Relaxed crystal structures

Pb4PrTe5 (R-3m), relaxed in r2SCAN:
{"group": "R-3m", "cell": {"a": 4.489, "c": 60.613}, "sites": [["Pr", "3a", 0, 0, 0], ["Pb", "6c", 0, 0, 0.4021], ["Pb", "6c", 0, 0, 0.1991], ["Te", "6c", 0, 0, 0.302], ["Te", "6c", 0, 0, 0.0988], ["Te", "3b", 0, 0, 0.5]]}

TlPb3PrTe5 (R3m), relaxed in r2SCAN:
{"group": "R3m", "cell": {"a": 4.605, "c": 59.725}, "sites": [["Pr", "3a", 0, 0, 0], ["Pb", "3a", 0, 0, 0.4033], ["Pb", "3a", 0, 0, 0.5971], ["Pb", "3a", 0, 0, 0.1984], ["Tl", "3a", 0, 0, 0.8012], ["Te", "3a", 0, 0, 0.3028], ["Te", "3a", 0, 0, 0.6968], ["Te", "3a", 0, 0, 0.0972], ["Te", "3a", 0, 0, 0.9028], ["Te", "3a", 0, 0, 0.5042]]}

PrIn4Te5 (R-3m), relaxed in r2SCAN:
{"group": "R-3m", "cell": {"a": 4.443, "c": 57.714}, "sites": [["Pr", "3a", 0, 0, 0], ["In", "6c", 0, 0, 0.4041], ["In", "6c", 0, 0, 0.198], ["Te", "6c", 0, 0, 0.3003], ["Te", "6c", 0, 0, 0.1071], ["Te", "3b", 0, 0, 0.5]]}

K6Pr4Te5 (P-3m1), relaxed in r2SCAN:
{"group": "P-3m1", "cell": {"a": 4.597, "c": 39.271}, "sites": [["Te", "1a", 0, 0, 0], ["Pr", "2d", "1/3", "2/3", 0.0468], ["Te", "2d", "2/3", "1/3", 0.0927], ["Pr", "2c", 0, 0, 0.1388], ["Te", "2d", "1/3", "2/3", 0.1855], ["K", "2d", "2/3", "1/3", 0.2406], ["K", "2c", 0, 0, 0.3477], ["K", "2d", "1/3", "2/3", 0.449]]}

PrMg3Te4 (P3m1), relaxed in r2SCAN:
{"group": "P3m1", "cell": {"a": 4.566, "c": 29.831}, "sites": [["Te", "1a", 0, 0, 0], ["Pr", "1b", "1/3", "2/3", 0.071], ["Te", "1c", "2/3", "1/3", 0.129], ["Pr", "1a", 0, 0, 0.1896], ["Te", "1b", "1/3", "2/3", 0.2496], ["Mg", "1b", "1/3", "2/3", 0.3425], ["Te", "1c", "2/3", "1/3", 0.374], ["Mg", "1c", "2/3", "1/3", 0.4671], ["Te", "1b", "1/3", "2/3", 0.4993], ["Mg", "1b", "1/3", "2/3", 0.5924], ["Te", "1c", "2/3", "1/3", 0.6245], ["Mg", "1c", "2/3", "1/3", 0.7176], ["Te", "1b", "1/3", "2/3", 0.7497], ["Mg", "1b", "1/3", "2/3", 0.8429], ["Te", "1c", "2/3", "1/3", 0.875], ["Mg", "1c", "2/3", "1/3", 0.9678]]}

Pr3Mg5Te8 (P3m1), relaxed in r2SCAN:
{"group": "P3m1", "cell": {"a": 4.564, "c": 29.806}, "sites": [["Te", "1a", 0, 0, 0], ["Pr", "1b", "1/3", "2/3", 0.0717], ["Te", "1c", "2/3", "1/3", 0.1291], ["Pr", "1a", 0, 0, 0.1886], ["Te", "1b", "1/3", "2/3", 0.2514], ["Pr", "1c", "2/3", "1/3", 0.3138], ["Te", "1a", 0, 0, 0.3736], ["Mg", "1a", 0, 0, 0.4666], ["Te", "1b", "1/3", "2/3", 0.4982], ["Mg", "1b", "1/3", "2/3", 0.5914], ["Te", "1c", "2/3", "1/3", 0.6233], ["Mg", "1c", "2/3", "1/3", 0.7165], ["Te", "1b", "1/3", "2/3", 0.7487], ["Mg", "1b", "1/3", "2/3", 0.8419], ["Te", "1c", "2/3", "1/3", 0.8741], ["Mg", "1c", "2/3", "1/3", 0.967]]}

Tl3PrTe4 (R-3m), relaxed in r2SCAN:
{"group": "R-3m", "cell": {"a": 4.551, "c": 94.354}, "sites": [["Tl", "3a", 0, 0, 0], ["Tl", "6c", 0, 0, 0.1276], ["Tl", "6c", 0, 0, 0.2462], ["Pr", "6c", 0, 0, 0.3769], ["Tl", "3b", 0, 0, 0.5], ["Te", "6c", 0, 0, 0.063], ["Te", "6c", 0, 0, 0.185], ["Te", "6c", 0, 0, 0.3093], ["Te", "6c", 0, 0, 0.4434]]}
